Relaxed structures from a DFT study of Sb substituting for Si at the (101) twin boundary in C54 TiSi2

They can include metastable forms and reference structures, such as a clean host or a free molecule. Learned potentials proposed many of the starting structures, and made any amorphous part.

A periodic cell (SbSi111Ti56), relaxed in r2SCAN with the first 20 atoms held:
168
Lattice="8.228 4.885 0 -8.228 4.885 0 0 0 28.9399" pbc="T T T"
Si 2.457 2.661 0
Ti -3.067 2.868 0
Si -0.41 2.869 0
Si -6.571 5.103 0
Si 1.657 5.103 0
Si -3.704 5.312 0
Ti -1.047 5.31 0
Si 4.524 5.312 0
Ti 7.181 5.31 0
Si 2.457 7.546 0
Ti -3.067 7.753 0
Si -0.41 7.754 0
Ti 1.037 1.695 1.979
Ti -5.151 4.137 1.979
Ti 3.077 4.137 1.979
Ti 1.037 6.58 1.979
Ti 1.037 1.695 26.961
Ti -5.151 4.137 26.961
Ti 3.077 4.137 26.961
Ti 1.037 6.58 26.961
Si 0.291 4.135 2.034
Si -4.404 6.577 2.034
Si 3.823 6.577 2.034
Si 0.291 9.02 2.034
Si -1.761 1.706 2.063
Si -2.353 4.149 2.064
Si 5.875 4.148 2.063
Si -1.761 6.591 2.063
Si -0.308 0.539 4.116
Si -3.808 2.985 4.118
Ti -1.027 2.982 4.121
Si 1.765 2.956 4.085
Si 4.421 2.985 4.119
Si -5.875 5.399 4.088
Ti -3.085 5.426 4.122
Si -0.306 5.427 4.119
Si 2.351 5.399 4.087
Ti 5.142 5.425 4.121
Si 1.763 7.841 4.088
Ti -1.028 7.866 4.122
Si -2.36 1.823 6.189
Si 0.321 1.8 6.172
Ti 1.027 4.244 6.158
Si 3.804 4.249 6.179
Si -4.422 4.25 6.183
Si -1.757 4.268 6.186
Si 6.475 4.266 6.19
Ti -5.139 6.689 6.164
Si -2.36 6.71 6.193
Si 0.311 6.69 6.182
Ti 3.091 6.692 6.159
Ti 1.028 9.131 6.163
Si -0.338 3.072 8.207
Si 2.36 3.075 8.244
Si -6.48 5.519 8.248
Si 1.776 5.528 8.22
Si 4.427 5.538 8.247
Si -0.306 7.975 8.249
Si 2.369 7.969 8.242
Ti -1.027 0.644 8.272
Ti -3.085 3.094 8.272
Ti 5.132 3.098 8.271
Si -3.811 5.533 8.256
Ti -1.028 5.533 8.271
Si 0.376 4.32 10.167
Si -1.747 1.949 10.343
Ti 1.035 1.905 10.327
Ti -5.149 4.356 10.332
Si -2.368 4.386 10.347
Ti 3.086 4.359 10.32
Si 5.861 4.411 10.339
Si -4.433 6.797 10.329
Ti 1.064 6.806 10.297
Si 3.826 6.802 10.316
Si -1.816 6.879 10.3
Si 0.301 9.236 10.326
Si -0.27 0.755 12.428
Si -3.835 3.185 12.43
Si 1.767 3.179 12.405
Si 4.394 3.204 12.432
Si -5.874 5.63 12.405
Sb -0.283 5.643 12.418
Si 2.497 5.633 12.404
Si 1.765 8.079 12.407
Ti -1.08 3.135 12.495
Ti -3.108 5.634 12.475
Ti 5.187 5.635 12.468
Ti -1.084 8.142 12.482
Si 0.393 2.023 14.488
Ti 3.06 2.028 14.48
Si -2.468 2.171 14.501
Ti -7.18 4.472 14.485
Si -4.519 4.466 14.485
Ti 1.064 4.457 14.508
Si 3.731 4.464 14.498
Si -1.787 4.576 14.541
Si 6.561 4.657 14.503
Ti 3.074 6.907 14.49
Si -2.478 7.102 14.489
Si 0.458 6.941 14.636
Si -0.29 0.744 16.533
Si -3.825 3.189 16.539
Ti -1.037 3.178 16.5
Si 4.401 3.194 16.539
Ti -3.088 5.638 16.498
Ti 5.151 5.63 16.502
Ti -1.045 8.072 16.494
Si 1.757 3.187 16.567
Si -5.872 5.637 16.559
Si -0.319 5.619 16.557
Si 2.358 5.633 16.569
Si 1.775 8.09 16.58
Si -1.763 1.93 18.602
Ti 1.026 1.909 18.624
Si 0.311 4.348 18.631
Ti -5.142 4.354 18.625
Si -2.354 4.374 18.599
Ti 3.085 4.353 18.628
Si 5.875 4.373 18.601
Si -4.425 6.793 18.628
Si -1.765 6.816 18.602
Ti 1.027 6.794 18.627
Si 3.806 6.793 18.63
Si 0.306 9.234 18.625
Ti -1.026 0.643 20.672
Ti -3.09 3.087 20.672
Si -0.315 3.084 20.692
Si 2.359 3.07 20.698
Ti 5.137 3.087 20.672
Si -6.476 5.513 20.696
Si -3.803 5.527 20.691
Ti -1.026 5.528 20.671
Si 1.753 5.514 20.698
Si 4.426 5.528 20.692
Si -0.313 7.969 20.69
Si 2.359 7.956 20.697
Si -2.36 1.818 22.75
Si 0.313 1.803 22.757
Si -4.428 4.246 22.757
Ti 1.024 4.244 22.778
Si 3.8 4.245 22.758
Si -1.755 4.261 22.75
Si 6.473 4.26 22.75
Ti -5.14 6.686 22.778
Si -2.36 6.703 22.75
Si 0.312 6.688 22.757
Ti 3.088 6.687 22.779
Ti 1.024 9.129 22.778
Si -0.308 0.54 24.82
Si -3.807 2.982 24.82
Ti -1.028 2.98 24.819
Si 4.421 2.982 24.82
Ti -3.087 5.422 24.819
Si -0.308 5.425 24.82
Ti 5.141 5.422 24.819
Ti -1.028 7.865 24.819
Si 1.762 2.955 24.853
Si -5.877 5.397 24.853
Si 2.351 5.397 24.853
Si 1.762 7.84 24.853
Si -1.76 1.705 26.876
Si -2.355 4.147 26.876
Si 0.291 4.135 26.906
Si 5.873 4.147 26.876
Si -4.405 6.577 26.906
Si -1.76 6.59 26.876
Si 3.823 6.577 26.906
Si 0.291 9.02 26.906

A periodic cell (SbSi111Ti56), relaxed in r2SCAN with the first 20 atoms held:
168
Lattice="8.228 4.885 0 -8.228 4.885 0 0 0 28.9399" pbc="T T T"
Si 2.457 2.661 0
Ti -3.067 2.868 0
Si -0.41 2.869 0
Si -6.571 5.103 0
Si 1.657 5.103 0
Si -3.704 5.312 0
Ti -1.047 5.31 0
Si 4.524 5.312 0
Ti 7.181 5.31 0
Si 2.457 7.546 0
Ti -3.067 7.753 0
Si -0.41 7.754 0
Ti 1.037 1.695 1.979
Ti -5.151 4.137 1.979
Ti 3.077 4.137 1.979
Ti 1.037 6.58 1.979
Ti 1.037 1.695 26.961
Ti -5.151 4.137 26.961
Ti 3.077 4.137 26.961
Ti 1.037 6.58 26.961
Si 0.291 4.135 2.034
Si -4.404 6.578 2.034
Si 3.823 6.577 2.034
Si 0.29 9.02 2.034
Si -1.761 1.706 2.064
Si -2.352 4.148 2.063
Si 5.874 4.148 2.064
Si -1.761 6.591 2.064
Si -0.306 0.543 4.12
Si -3.806 2.983 4.117
Ti -1.029 2.982 4.122
Si 1.762 2.955 4.088
Si 4.42 2.984 4.119
Si -5.877 5.398 4.086
Ti -3.086 5.424 4.121
Si -0.307 5.427 4.119
Si 2.351 5.397 4.087
Ti 5.142 5.425 4.123
Si 1.763 7.84 4.087
Ti -1.027 7.869 4.122
Si -2.361 1.824 6.195
Si 0.309 1.805 6.184
Si -4.431 4.244 6.172
Ti 1.024 4.247 6.162
Si 3.802 4.245 6.184
Si -1.756 4.267 6.19
Si 6.474 4.268 6.193
Ti -5.141 6.687 6.16
Si -2.357 6.71 6.186
Si 0.313 6.69 6.182
Ti 3.089 6.684 6.159
Ti 1.024 9.132 6.16
Si -0.315 3.092 8.246
Si 2.356 3.078 8.239
Si -6.473 5.517 8.245
Si -3.795 5.529 8.219
Si 1.755 5.513 8.244
Si 2.354 7.949 8.227
Ti -1.029 0.651 8.281
Ti -3.092 3.091 8.278
Ti 5.15 3.094 8.269
Ti -1.026 5.538 8.271
Si 4.419 5.53 8.254
Si -0.308 7.979 8.25
Si -4.362 6.815 10.249
Ti 1.004 1.938 10.306
Ti -5.12 4.322 10.265
Si -2.35 4.386 10.35
Si 0.289 4.372 10.309
Ti 3.081 4.354 10.324
Ti 1.034 6.799 10.319
Si 3.811 6.784 10.329
Si 0.285 9.236 10.318
Si -1.774 1.947 10.354
Si 5.867 4.386 10.359
Si -1.744 6.832 10.351
Si -0.418 0.755 12.446
Si -3.815 3.197 12.441
Si 4.406 3.198 12.432
Si 1.678 3.323 12.362
Sb -5.867 5.631 12.391
Si -0.278 5.639 12.433
Si 2.417 5.628 12.406
Si 1.692 7.938 12.443
Ti -1.051 3.202 12.472
Ti -3.025 5.639 12.475
Ti 5.139 5.637 12.479
Ti -1.05 8.07 12.479
Si 0.378 2.023 14.501
Ti 3.081 2.045 14.534
Si -2.454 2.219 14.485
Ti -7.198 4.442 14.502
Ti 1.047 4.463 14.493
Si 3.721 4.467 14.492
Si 6.539 4.64 14.49
Si -1.658 4.654 14.492
Si 0.389 6.891 14.508
Ti 3.071 6.909 14.489
Si -2.453 7.091 14.49
Si -4.458 4.447 14.573
Si -0.294 0.75 16.537
Ti -1.039 3.19 16.488
Si 4.407 3.197 16.546
Ti -3.069 5.637 16.501
Si -0.288 5.63 16.547
Ti 5.156 5.637 16.482
Ti -1.037 8.076 16.482
Si -3.809 3.186 16.571
Si 1.759 3.193 16.571
Si -5.881 5.631 16.573
Si 2.36 5.633 16.563
Si 1.764 8.071 16.57
Si -1.759 1.934 18.597
Ti 1.027 1.909 18.627
Si 0.31 4.349 18.629
Ti -5.142 4.352 18.63
Si -2.348 4.377 18.601
Ti 3.085 4.354 18.627
Si 5.875 4.379 18.595
Si -4.421 6.793 18.628
Si -1.761 6.822 18.596
Ti 1.029 6.794 18.626
Si 3.8 6.79 18.634
Si 0.307 9.234 18.625
Ti -1.025 0.645 20.669
Ti -3.088 3.087 20.671
Si -0.312 3.085 20.692
Si 2.361 3.07 20.698
Ti 5.141 3.088 20.669
Si -6.474 5.513 20.698
Si -3.801 5.529 20.691
Ti -1.024 5.531 20.671
Si 1.754 5.512 20.698
Si 4.429 5.527 20.692
Si -0.311 7.971 20.69
Si 2.36 7.955 20.699
Si -2.359 1.819 22.75
Si -1.754 4.262 22.749
Si 6.474 4.262 22.749
Si -2.359 6.704 22.749
Si 0.313 1.803 22.757
Si -4.426 4.246 22.756
Ti 1.026 4.244 22.778
Si 3.801 4.245 22.757
Ti -5.139 6.686 22.778
Si 0.313 6.688 22.757
Ti 3.089 6.686 22.779
Ti 1.026 9.129 22.779
Si -0.307 0.54 24.82
Si -3.807 2.983 24.82
Ti -1.027 2.98 24.819
Si 4.421 2.983 24.82
Ti -3.086 5.423 24.818
Si -0.307 5.425 24.82
Ti 5.142 5.423 24.818
Ti -1.027 7.865 24.818
Si 1.763 2.955 24.853
Si -5.876 5.397 24.853
Si 2.352 5.397 24.853
Si 1.763 7.84 24.853
Si -1.759 1.705 26.876
Si -2.354 4.147 26.876
Si 0.291 4.135 26.906
Si 5.874 4.147 26.876
Si -4.405 6.577 26.906
Si -1.76 6.59 26.876
Si 3.823 6.578 26.906
Si 0.291 9.02 26.906

A periodic cell (SbSi111Ti56), relaxed in r2SCAN with the first 20 atoms held:
168
Lattice="8.228 4.885 0 -8.228 4.885 0 0 0 28.9399" pbc="T T T"
Si 2.457 2.661 0
Ti -3.067 2.868 0
Si -0.41 2.869 0
Si -6.571 5.103 0
Si 1.657 5.103 0
Si -3.704 5.312 0
Ti -1.047 5.31 0
Si 4.524 5.312 0
Ti 7.181 5.31 0
Si 2.457 7.546 0
Ti -3.067 7.753 0
Si -0.41 7.754 0
Ti 1.037 1.695 1.979
Ti -5.151 4.137 1.979
Ti 3.077 4.137 1.979
Ti 1.037 6.58 1.979
Ti 1.037 1.695 26.961
Ti -5.151 4.137 26.961
Ti 3.077 4.137 26.961
Ti 1.037 6.58 26.961
Si 0.291 4.135 2.033
Si -4.405 6.577 2.034
Si 3.823 6.577 2.034
Si 0.291 9.02 2.034
Si -1.761 1.705 2.062
Si -2.353 4.148 2.063
Si 5.875 4.148 2.062
Si -1.761 6.59 2.062
Si -0.307 0.54 4.118
Si -3.807 2.984 4.118
Ti -1.027 2.981 4.119
Si 1.763 2.955 4.086
Si 4.421 2.983 4.118
Si -5.877 5.398 4.087
Ti -3.087 5.424 4.12
Si -0.308 5.425 4.118
Si 2.351 5.397 4.086
Ti 5.14 5.424 4.119
Si 1.763 7.84 4.086
Ti -1.027 7.866 4.119
Si -2.358 1.82 6.186
Si 0.313 1.804 6.18
Si -4.426 4.247 6.179
Ti 1.026 4.243 6.159
Si 3.8 4.247 6.181
Si -1.754 4.262 6.187
Si 6.471 4.263 6.184
Ti -5.138 6.689 6.159
Si -2.359 6.705 6.188
Si 0.315 6.686 6.176
Ti 3.09 6.688 6.159
Ti 1.024 9.129 6.159
Si -0.31 3.086 8.245
Si 2.361 3.073 8.243
Si -6.47 5.517 8.235
Si -3.806 5.534 8.248
Si 1.753 5.514 8.238
Si 4.424 5.531 8.244
Si -0.321 7.966 8.236
Si 2.361 7.956 8.239
Ti -1.026 0.643 8.259
Ti -3.092 3.092 8.26
Ti 5.14 3.09 8.268
Ti -1.027 5.531 8.266
Si -1.78 1.943 10.308
Ti 1.032 1.909 10.312
Ti -5.143 4.357 10.313
Si -2.36 4.388 10.333
Si 0.306 4.35 10.31
Ti 3.095 4.361 10.312
Si 5.872 4.378 10.34
Si -4.413 6.795 10.32
Si -1.751 6.824 10.343
Ti 1.034 6.79 10.312
Si 3.804 6.8 10.311
Si 0.341 9.218 10.265
Si -0.352 0.706 12.242
Si 1.821 3.236 12.337
Si -3.842 3.2 12.399
Ti -1.079 3.196 12.398
Si 4.421 3.197 12.419
Si -5.861 5.631 12.382
Si -0.281 5.627 12.412
Ti 5.161 5.643 12.45
Si 2.371 5.656 12.375
Si 1.746 8.077 12.373
Ti -3.064 5.633 12.459
Ti -1.044 8.066 12.46
Sb 0.332 2.024 14.47
Ti 3.101 2.026 14.47
Si -2.532 2.245 14.47
Ti -7.174 4.403 14.469
Si -4.501 4.463 14.47
Ti 1.085 4.516 14.47
Si 3.744 4.477 14.47
Si -1.649 4.633 14.47
Si 6.529 4.628 14.47
Si 0.38 6.897 14.47
Ti 3.049 6.916 14.47
Si -2.443 7.078 14.47
Si -3.841 3.2 16.54
Ti -1.079 3.196 16.541
Si 4.422 3.196 16.52
Ti -3.065 5.633 16.481
Si -0.282 5.626 16.528
Ti 5.16 5.643 16.49
Ti -1.044 8.066 16.48
Si 1.819 3.237 16.603
Si -5.86 5.632 16.557
Si 2.373 5.657 16.565
Si 1.745 8.078 16.567
Si -0.353 0.705 16.696
Si -1.78 1.943 18.631
Ti 1.032 1.909 18.628
Ti -5.144 4.357 18.627
Si -2.36 4.388 18.607
Si 0.306 4.351 18.63
Ti 3.094 4.362 18.628
Si 5.871 4.377 18.599
Si -4.413 6.796 18.62
Si -1.751 6.824 18.596
Ti 1.034 6.791 18.628
Si 3.804 6.801 18.629
Si 0.341 9.219 18.674
Ti -1.026 0.642 20.681
Ti -3.092 3.091 20.68
Si -0.31 3.086 20.695
Si 2.362 3.073 20.697
Ti 5.14 3.089 20.671
Si -6.471 5.518 20.704
Si -3.806 5.533 20.692
Ti -1.027 5.531 20.674
Si 1.752 5.514 20.701
Si 4.424 5.53 20.696
Si -0.321 7.966 20.703
Si 2.361 7.956 20.701
Si -2.359 1.82 22.754
Si 0.313 1.804 22.76
Si -4.426 4.248 22.76
Ti 1.026 4.244 22.781
Si 3.8 4.247 22.759
Si -1.754 4.262 22.753
Si 6.471 4.262 22.755
Ti -5.139 6.689 22.78
Si -2.36 6.705 22.751
Si 0.315 6.687 22.763
Ti 3.089 6.688 22.781
Ti 1.025 9.129 22.78
Si -0.307 0.54 24.822
Si -3.807 2.984 24.822
Ti -1.027 2.981 24.821
Si 4.422 2.983 24.822
Ti -3.087 5.424 24.82
Si -0.308 5.425 24.822
Ti 5.141 5.423 24.821
Ti -1.028 7.865 24.821
Si 1.763 2.956 24.854
Si -5.877 5.398 24.854
Si 2.351 5.398 24.854
Si 1.763 7.841 24.854
Si -1.76 1.705 26.877
Si -2.354 4.148 26.877
Si 0.292 4.135 26.907
Si 5.874 4.148 26.877
Si -4.405 6.578 26.907
Si -1.76 6.59 26.877
Si 3.823 6.578 26.907
Si 0.291 9.02 26.907

A periodic cell (SbSi111Ti56), relaxed in r2SCAN with the first 20 atoms held:
168
Lattice="8.228 4.885 0 -8.228 4.885 0 0 0 28.9399" pbc="T T T"
Si 2.457 2.661 0
Ti -3.067 2.868 0
Si -0.41 2.869 0
Si -6.571 5.103 0
Si 1.657 5.103 0
Si -3.704 5.312 0
Ti -1.047 5.31 0
Si 4.524 5.312 0
Ti 7.181 5.31 0
Si 2.457 7.546 0
Ti -3.067 7.753 0
Si -0.41 7.754 0
Ti 1.037 1.695 1.979
Ti -5.151 4.137 1.979
Ti 3.077 4.137 1.979
Ti 1.037 6.58 1.979
Ti 1.037 1.695 26.961
Ti -5.151 4.137 26.961
Ti 3.077 4.137 26.961
Ti 1.037 6.58 26.961
Si 0.291 4.135 2.033
Si -4.405 6.577 2.033
Si 3.822 6.577 2.033
Si 0.291 9.02 2.033
Si -1.761 1.705 2.062
Si -2.353 4.148 2.062
Si 5.875 4.148 2.062
Si -1.761 6.59 2.062
Si -0.308 0.541 4.117
Si -3.806 2.983 4.116
Ti -1.027 2.981 4.117
Si 1.763 2.956 4.086
Si 4.421 2.984 4.117
Si -5.878 5.398 4.085
Ti -3.087 5.424 4.117
Si -0.307 5.426 4.117
Si 2.351 5.398 4.086
Ti 5.141 5.423 4.117
Si 1.763 7.841 4.086
Ti -1.027 7.867 4.117
Si -2.359 1.819 6.182
Si 0.313 1.805 6.178
Si -4.43 4.246 6.175
Ti 1.023 4.247 6.157
Si 3.8 4.247 6.178
Si -1.755 4.262 6.183
Si 6.472 4.262 6.184
Ti -5.138 6.688 6.156
Si -2.358 6.705 6.183
Si 0.313 6.691 6.178
Ti 3.089 6.689 6.159
Ti 1.024 9.13 6.158
Si -0.314 3.089 8.244
Si 2.356 3.075 8.232
Si -6.472 5.516 8.236
Si -3.797 5.527 8.232
Si 1.752 5.518 8.239
Si 4.424 5.529 8.246
Si -0.311 7.974 8.245
Si 2.36 7.958 8.242
Ti -1.025 0.647 8.26
Ti -3.091 3.084 8.256
Ti 5.139 3.089 8.258
Ti -1.023 5.533 8.257
Si -1.762 1.93 10.328
Ti 1.029 1.918 10.306
Ti -5.139 4.355 10.314
Si -2.349 4.37 10.311
Si 0.305 4.36 10.309
Ti 3.072 4.359 10.305
Si 5.872 4.38 10.33
Si -4.433 6.794 10.278
Si -1.758 6.821 10.329
Ti 1.031 6.801 10.318
Si 3.806 6.792 10.314
Si 0.315 9.24 10.303
Si 4.332 3.214 12.319
Si -0.269 0.766 12.379
Si -3.827 3.179 12.4
Ti -1.048 3.188 12.417
Si 1.731 3.199 12.381
Si -5.869 5.638 12.378
Ti -3.092 5.599 12.375
Si -0.279 5.636 12.401
Si 2.362 5.633 12.391
Ti -1.012 8.105 12.413
Si 1.767 8.08 12.387
Ti 5.163 5.627 12.457
Si 0.363 2.028 14.47
Ti 3.026 2.025 14.47
Si -2.468 2.206 14.47
Ti -7.166 4.48 14.47
Si -4.493 4.471 14.47
Si -1.669 4.513 14.47
Ti 1.034 4.461 14.47
Si 3.702 4.461 14.47
Si 6.685 4.779 14.47
Si 0.467 6.918 14.47
Ti 3.09 6.908 14.47
Sb -2.424 7.067 14.47
Si -3.826 3.179 16.539
Ti -1.048 3.188 16.522
Si -0.28 5.635 16.538
Si 2.363 5.633 16.549
Ti 5.163 5.628 16.482
Ti -1.012 8.105 16.527
Si -0.269 0.766 16.56
Si 1.73 3.199 16.559
Si 4.333 3.214 16.62
Si -5.868 5.638 16.561
Ti -3.092 5.599 16.565
Si 1.765 8.08 16.552
Si -1.762 1.929 18.611
Ti 1.029 1.919 18.633
Ti -5.139 4.356 18.626
Si -2.349 4.369 18.628
Si 0.306 4.36 18.63
Ti 3.072 4.359 18.635
Si 5.872 4.38 18.609
Si -1.758 6.821 18.61
Ti 1.031 6.802 18.622
Si 3.806 6.793 18.625
Si 0.315 9.241 18.636
Si -4.433 6.795 18.662
Ti -1.025 0.647 20.68
Ti -3.091 3.084 20.683
Si -0.314 3.089 20.696
Si 2.356 3.075 20.708
Ti 5.139 3.089 20.682
Si -6.473 5.517 20.703
Si -3.797 5.527 20.707
Ti -1.023 5.533 20.683
Si 1.751 5.519 20.7
Si 4.424 5.529 20.694
Si -0.311 7.974 20.695
Si 2.361 7.959 20.698
Si -2.36 1.819 22.757
Si 0.313 1.806 22.762
Si -4.43 4.247 22.765
Ti 1.023 4.248 22.783
Si 3.8 4.248 22.762
Si -1.755 4.262 22.756
Si 6.473 4.262 22.756
Ti -5.139 6.688 22.784
Si -2.359 6.705 22.757
Si 0.313 6.691 22.761
Ti 3.088 6.689 22.781
Ti 1.025 9.131 22.782
Si -0.308 0.541 24.823
Si -3.806 2.983 24.824
Ti -1.027 2.981 24.823
Si 4.421 2.983 24.823
Ti -3.087 5.423 24.823
Si -0.307 5.426 24.823
Ti 5.141 5.423 24.823
Ti -1.027 7.866 24.822
Si 1.763 2.957 24.855
Si -5.878 5.399 24.856
Si 2.351 5.399 24.855
Si 1.763 7.841 24.855
Si -1.76 1.705 26.878
Si -2.354 4.148 26.878
Si 0.291 4.135 26.907
Si 5.874 4.148 26.878
Si -4.406 6.578 26.907
Si -1.76 6.59 26.878
Si 3.822 6.577 26.907
Si 0.291 9.02 26.907

A slab (SbSi111Ti56), relaxed in r2SCAN with the first 20 atoms held:
168
Lattice="8.228 4.885 0 -8.228 4.885 0 0 0 39.89" pbc="T T F"
Ti 1.039 1.684 16.907
Ti -5.15 4.126 16.907
Ti 3.078 4.126 16.907
Ti 1.039 6.569 16.907
Si 2.454 2.659 18.899
Ti -3.07 2.854 18.903
Si -0.406 2.855 18.904
Si -6.565 5.101 18.899
Si 1.663 5.101 18.899
Si -3.705 5.297 18.904
Ti -1.041 5.296 18.903
Si 4.523 5.297 18.904
Ti 7.187 5.296 18.903
Si 2.454 7.544 18.899
Ti -3.07 7.739 18.903
Si -0.406 7.74 18.904
Ti 1.041 1.681 20.889
Ti -5.151 4.123 20.889
Ti 3.077 4.123 20.889
Ti 1.041 6.566 20.889
Sb -5.735 5.456 5.827
Si 1.363 8.027 6.283
Si -0.502 5.699 6.407
Si 2.73 6.082 6.405
Si -0.421 0.745 6.503
Si -3.616 3.196 6.541
Ti -1.062 3.203 6.534
Ti -3.029 5.63 6.515
Ti 5.224 5.632 6.511
Ti -1.129 8.077 6.489
Si 4.54 3.201 6.571
Si 1.336 4.1 6.599
Ti 1.06 1.924 8.376
Ti -5.169 4.341 8.432
Ti 3.101 4.381 8.48
Ti 1.052 6.742 8.488
Si -4.428 6.799 8.53
Si 0.312 9.223 8.496
Si -1.748 1.9 8.574
Si 5.9 4.342 8.574
Si -2.359 4.353 8.575
Si -1.758 6.788 8.565
Si 3.855 6.805 8.58
Si 0.209 4.314 8.707
Ti -1.026 0.618 10.633
Ti -3.079 3.072 10.64
Si 2.376 3.102 10.592
Ti 5.146 3.064 10.629
Si -3.826 5.514 10.625
Ti -1.027 5.507 10.637
Si 1.766 5.537 10.622
Si 4.43 5.51 10.645
Si -6.494 5.55 10.562
Si -0.286 7.951 10.613
Si 2.367 7.99 10.595
Si -0.309 3.042 10.696
Si -2.363 1.792 12.707
Si 0.326 1.787 12.719
Si -4.424 4.243 12.693
Si -1.755 4.239 12.711
Ti 1.036 4.234 12.703
Si 3.803 4.237 12.7
Si 6.484 4.234 12.701
Ti -5.149 6.681 12.694
Si -2.368 6.683 12.703
Si 0.308 6.682 12.699
Ti 3.086 6.686 12.7
Ti 1.036 9.127 12.689
Si -0.306 0.518 14.771
Si 1.764 2.949 14.794
Si -3.81 2.965 14.767
Ti -1.029 2.961 14.775
Si 4.422 2.965 14.765
Si -5.871 5.39 14.789
Ti -3.083 5.405 14.773
Si -0.303 5.408 14.767
Si 2.358 5.391 14.791
Ti 5.146 5.405 14.774
Ti -1.03 7.846 14.774
Si 1.759 7.833 14.786
Si -1.758 1.69 16.837
Si -2.355 4.132 16.836
Si 5.874 4.131 16.836
Si -1.757 6.574 16.836
Si 0.293 4.123 16.862
Si -4.403 6.565 16.862
Si 3.825 6.566 16.862
Si 0.293 9.007 16.863
Si 0.291 4.121 20.943
Si -4.402 6.564 20.943
Si 3.826 6.564 20.943
Si 0.291 9.007 20.943
Si -1.756 1.691 20.973
Si -2.354 4.133 20.973
Si 5.874 4.133 20.973
Si -1.756 6.575 20.972
Si -0.305 0.525 23.038
Si 1.76 2.939 23.003
Si -3.806 2.969 23.038
Ti -1.03 2.966 23.039
Si 4.423 2.968 23.038
Si -5.871 5.382 23.004
Ti -3.08 5.409 23.04
Si -0.305 5.41 23.037
Si 2.357 5.382 23.004
Ti 5.147 5.408 23.038
Ti -1.029 7.85 23.038
Si 1.762 7.825 23.003
Si -2.361 1.805 25.114
Si 0.313 1.788 25.108
Si -4.418 4.233 25.109
Si -1.747 4.249 25.119
Ti 1.033 4.227 25.084
Si 3.806 4.231 25.108
Si 6.476 4.249 25.112
Ti -5.141 6.672 25.086
Si -2.363 6.691 25.119
Si 0.314 6.67 25.103
Ti 3.088 6.672 25.085
Ti 1.032 9.113 25.084
Ti -1.032 0.63 27.203
Ti -3.086 3.075 27.2
Si -0.308 3.071 27.18
Si 2.375 3.061 27.174
Ti 5.149 3.077 27.21
Si -6.472 5.503 27.167
Si -3.804 5.52 27.191
Ti -1.026 5.521 27.211
Si 1.75 5.496 27.17
Si 4.429 5.513 27.182
Si 2.365 7.941 27.168
Si -0.32 7.953 27.162
Ti -5.146 4.34 29.243
Ti 1.033 6.771 29.24
Si 3.805 6.772 29.235
Si 0.302 9.198 29.203
Si -1.758 1.93 29.283
Ti 1.039 1.892 29.25
Si 0.297 4.33 29.258
Ti 3.082 4.334 29.257
Si -2.356 4.367 29.28
Si 5.853 4.38 29.309
Si -4.392 6.788 29.272
Si -1.736 6.831 29.321
Si -0.197 0.725 31.192
Si -3.88 3.177 31.291
Si 1.772 3.166 31.341
Si -5.863 5.619 31.321
Si -0.301 5.638 31.335
Si 2.321 5.608 31.314
Si 1.739 8.05 31.314
Ti -1.039 3.153 31.425
Si 4.459 3.174 31.403
Ti -3.079 5.587 31.386
Ti 5.127 5.656 31.423
Ti -1.048 8.107 31.5
Si 3.643 4.478 33.319
Si 6.903 5.424 33.299
Ti 3.058 2.011 33.401
Si -2.737 2.568 33.439
Ti -7.159 4.476 33.359
Si -4.592 4.478 33.369
Ti 1.066 4.488 33.387
Si -1.493 4.691 33.446
Si 0.341 6.925 33.394
Ti 2.979 6.91 33.378
Si 0.529 2.089 33.505
Si -2.579 6.865 33.533
